Relaxed structures from a DFT study of F on O's site in ZrO2 (P21/c); at a 3-fold site of O

They can include metastable forms, forms that only their symmetry keeps from distorting, and reference structures, such as a clean host or a free molecule. Many lattices were held, and may come from another functional. Learned potentials proposed many of the starting structures, and made any amorphous part.

A supercell with the defect (1 F, 47 O and 24 Zr atoms, charge +1), relaxed in HSE06:
72
Lattice="-6.0151 5.2249 5.2704 -6.0151 -5.2249 5.2704 3.43 0 10.5114" pbc="T T T"
O -3.476 0.9 3.419
Zr -1.768 -0.222 3.729
Zr -4.664 -2.824 4.171
Zr -4.681 2.389 4.154
O -2.958 -1.717 4.473
O -1.121 1.288 5.145
O -5.789 -1.266 5.399
O -0.633 -1.243 5.39
O -5.783 3.972 5.397
O -3.928 1.726 6.048
O -3.91 -3.504 6.06
Zr -2.198 -2.394 6.366
Zr -2.233 2.867 6.357
Zr -5.111 0.226 6.794
Zr -0.077 0.285 6.768
O -3.395 -0.894 7.11
O -6.677 -3.877 7.788
O -6.677 1.343 7.769
O -1.543 1.362 7.763
O -6.224 -1.335 8.028
O -1.057 -1.324 8.007
O -6.212 3.883 8.03
O 0.814 0.87 8.637
O -4.339 -4.315 8.694
O -9.509 0.898 8.69
O -4.343 0.909 8.695
Zr -7.784 -0.21 9.004
Zr -2.654 -0.242 8.995
Zr 2.556 -0.175 9.055
Zr -5.548 -2.83 9.429
Zr -5.536 2.403 9.429
O -9.006 -1.692 9.743
O -3.839 -1.719 9.745
O -3.824 3.53 9.772
O -7.093 1.286 10.408
O -1.954 1.278 10.393
O -1.504 -1.273 10.64
O -6.664 -1.261 10.653
O -4.785 -3.545 11.318
O -4.765 1.744 11.341
O 0.385 1.701 11.288
Zr -3.069 -2.402 11.631
Zr -2.982 2.727 11.561
Zr -0.791 0.192 12.045
Zr -11.118 0.233 12.091
Zr -5.97 0.222 12.063
F -4.304 4.312 12.319
O -9.421 -0.891 12.397
O -4.26 -0.904 12.362
O 0.911 -0.905 12.35
O -2.41 -3.909 13.034
O -2.364 1.309 13.012
O -7.532 1.351 13.042
O -2.03 3.87 13.244
O -1.921 -1.362 13.271
O -7.077 -1.334 13.284
O -5.203 0.889 13.953
Zr -8.637 -0.213 14.275
Zr -3.487 -0.225 14.25
Zr -6.365 -2.828 14.672
Zr -6.391 2.395 14.686
O -4.671 -1.732 14.988
O -4.671 3.519 14.957
O -2.815 1.278 15.643
O -2.814 -3.951 15.674
O -7.965 1.267 15.677
O -7.487 -1.282 15.909
O -5.636 1.725 16.573
Zr -3.927 -2.383 16.899
Zr -3.911 2.826 16.876
Zr -6.831 0.227 17.313
O -5.137 -0.907 17.631

A supercell with the defect (1 F, 47 O and 24 Zr atoms, charge +1), relaxed in PBEsol:
72
Lattice="-6.0151 5.2249 5.2704 -6.0151 -5.2249 5.2704 3.43 0 10.5114" pbc="T T T"
O -3.484 0.884 3.436
Zr -1.765 -0.227 3.729
Zr -4.673 -2.83 4.17
Zr -4.687 2.384 4.156
O -2.951 -1.734 4.457
O -1.135 1.288 5.149
O -5.779 -1.265 5.391
O -0.624 -1.241 5.381
O -5.773 3.971 5.392
O -3.919 -3.489 6.075
O -3.933 1.741 6.063
Zr -2.194 -2.391 6.366
Zr -2.224 2.875 6.357
Zr -5.115 0.231 6.794
Zr -0.084 0.288 6.766
O -3.387 -0.879 7.094
O -6.688 -3.875 7.794
O -6.685 1.345 7.778
O -1.555 1.364 7.771
O -6.215 -1.337 8.02
O -1.047 -1.327 8
O -6.204 3.88 8.022
O 0.806 0.859 8.65
O -4.348 -4.332 8.71
O -9.516 0.884 8.704
O -4.348 0.894 8.71
Zr -7.778 -0.213 9.004
Zr -2.646 -0.247 8.996
Zr 2.557 -0.181 9.054
Zr -5.556 -2.837 9.426
Zr -5.539 2.399 9.429
O -8.998 -1.706 9.727
O -3.832 -1.736 9.727
O -3.815 3.514 9.757
O -7.1 1.284 10.416
O -1.96 1.273 10.402
O -6.653 -1.259 10.646
O -1.495 -1.272 10.632
O -4.794 -3.531 11.331
O 0.376 1.718 11.306
O -4.771 1.762 11.359
Zr -3.065 -2.398 11.627
Zr -2.977 2.734 11.568
Zr -0.798 0.197 12.045
Zr -11.126 0.236 12.089
Zr -5.972 0.227 12.062
O -4.253 -0.889 12.345
O 0.916 -0.891 12.336
F -4.293 4.333 12.306
O -9.413 -0.874 12.38
O -2.42 -3.905 13.04
O -2.374 1.311 13.022
O -7.54 1.353 13.049
O -2.02 3.87 13.239
O -1.913 -1.364 13.263
O -7.067 -1.337 13.277
O -5.208 0.875 13.968
Zr -8.63 -0.218 14.273
Zr -3.481 -0.23 14.251
Zr -6.373 -2.833 14.674
Zr -6.395 2.391 14.685
O -4.665 3.504 14.944
O -4.664 -1.746 14.973
O -2.824 -3.954 15.682
O -7.974 1.265 15.682
O -2.824 1.275 15.652
O -7.479 -1.279 15.904
O -5.642 1.738 16.588
Zr -3.921 -2.376 16.898
Zr -3.905 2.829 16.879
Zr -6.838 0.233 17.313
O -5.129 -0.89 17.615

A supercell with the defect (1 F, 47 O and 24 Zr atoms, charge +1), relaxed in RPBE:
72
Lattice="-6.0151 5.2249 5.2704 -6.0151 -5.2249 5.2704 3.43 0 10.5114" pbc="T T T"
O -3.512 0.843 3.476
Zr -1.764 -0.223 3.728
Zr -4.675 -2.827 4.17
Zr -4.688 2.39 4.156
O -2.924 -1.775 4.416
O -1.154 1.285 5.157
O -5.763 -1.261 5.383
O -0.607 -1.236 5.373
O -5.756 3.973 5.384
O -3.947 -3.447 6.116
O -3.962 1.782 6.104
Zr -2.193 -2.395 6.365
Zr -2.223 2.87 6.357
Zr -5.115 0.226 6.795
Zr -0.091 0.286 6.77
O -3.358 -0.837 7.054
O -6.704 -3.87 7.803
O -6.702 1.349 7.786
O -1.572 1.367 7.78
O -6.198 -1.34 8.013
O -1.031 -1.332 7.993
O -6.188 3.875 8.013
O -9.545 0.841 8.747
O 0.782 0.825 8.686
O -4.377 -4.374 8.75
O -4.378 0.852 8.754
Zr -7.775 -0.209 9.005
Zr -2.646 -0.244 8.996
Zr 2.559 -0.179 9.055
Zr -5.557 -2.832 9.429
Zr -5.543 2.404 9.429
O -3.804 -1.777 9.687
O -8.969 -1.747 9.687
O -3.788 3.47 9.709
O -7.116 1.279 10.425
O -1.974 1.264 10.408
O -6.635 -1.256 10.639
O -1.478 -1.271 10.625
O 0.348 1.758 11.346
O -4.82 -3.494 11.371
O -4.802 1.81 11.405
Zr -3.062 -2.403 11.628
Zr -2.981 2.729 11.569
Zr -0.799 0.191 12.045
Zr -11.128 0.232 12.09
Zr -5.973 0.224 12.063
O -9.382 -0.829 12.336
O -4.224 -0.847 12.302
O 0.946 -0.849 12.293
F -4.257 4.386 12.251
O -2.437 -3.901 13.048
O -2.39 1.315 13.029
O -7.556 1.357 13.057
O -2.003 3.868 13.233
O -1.896 -1.368 13.255
O -7.05 -1.341 13.269
O -5.236 0.833 14.008
Zr -8.63 -0.213 14.272
Zr -3.48 -0.225 14.251
Zr -6.374 -2.829 14.674
Zr -6.397 2.394 14.684
O -4.636 -1.785 14.933
O -4.639 3.466 14.902
O -2.84 -3.958 15.693
O -7.991 1.261 15.691
O -2.84 1.27 15.659
O -7.467 -1.275 15.898
O -5.668 1.775 16.626
Zr -3.921 -2.38 16.899
Zr -3.904 2.823 16.877
Zr -6.839 0.226 17.315
O -5.101 -0.85 17.576

A supercell with the defect (1 F, 47 O and 24 Zr atoms, charge +1), relaxed in r2SCAN:
72
Lattice="-6.0151 5.2249 5.2704 -6.0151 -5.2249 5.2704 3.43 0 10.5114" pbc="T T T"
O -3.49 0.879 3.442
Zr -1.766 -0.22 3.73
Zr -4.671 -2.823 4.169
Zr -4.685 2.391 4.155
O -2.947 -1.737 4.45
O -1.134 1.288 5.152
O -5.777 -1.265 5.389
O -0.622 -1.241 5.38
O -5.772 3.97 5.388
O -3.922 -3.486 6.08
O -3.936 1.743 6.069
Zr -2.195 -2.398 6.367
Zr -2.226 2.867 6.357
Zr -5.113 0.224 6.794
Zr -0.081 0.282 6.767
O -3.382 -0.874 7.088
O -6.69 -3.875 7.797
O -6.688 1.345 7.781
O -1.554 1.363 7.773
O -6.212 -1.336 8.018
O -1.046 -1.328 7.998
O -6.201 3.881 8.019
O -4.352 -4.334 8.713
O -9.522 0.877 8.712
O -4.354 0.891 8.718
O 0.802 0.855 8.656
Zr -7.779 -0.207 9.005
Zr -2.648 -0.24 8.997
Zr 2.554 -0.177 9.054
Zr -5.553 -2.829 9.426
Zr -5.54 2.407 9.429
O -8.993 -1.711 9.721
O -3.828 -1.738 9.722
O -3.816 3.516 9.754
O -7.102 1.284 10.418
O -1.963 1.273 10.404
O -6.65 -1.26 10.644
O -1.492 -1.273 10.63
O -4.792 -3.533 11.336
O 0.372 1.721 11.311
O -4.777 1.769 11.369
Zr -3.064 -2.405 11.629
Zr -2.982 2.73 11.571
Zr -0.797 0.191 12.044
Zr -11.125 0.23 12.088
Zr -5.97 0.221 12.062
O -4.246 -0.884 12.338
O 0.923 -0.884 12.326
F -4.289 4.336 12.303
O -9.408 -0.87 12.372
O -2.422 -3.907 13.042
O -2.376 1.311 13.024
O -7.542 1.352 13.051
O -2.018 3.871 13.236
O -1.91 -1.364 13.26
O -7.065 -1.337 13.274
O -5.215 0.867 13.976
Zr -8.634 -0.211 14.273
Zr -3.483 -0.224 14.252
Zr -6.372 -2.826 14.673
Zr -6.395 2.396 14.682
O -4.662 3.499 14.934
O -4.661 -1.749 14.966
O -2.825 -3.953 15.684
O -7.976 1.266 15.684
O -2.825 1.275 15.654
O -7.479 -1.279 15.901
O -5.646 1.742 16.594
Zr -3.924 -2.383 16.899
Zr -3.908 2.822 16.878
Zr -6.836 0.226 17.313
O -5.123 -0.885 17.608
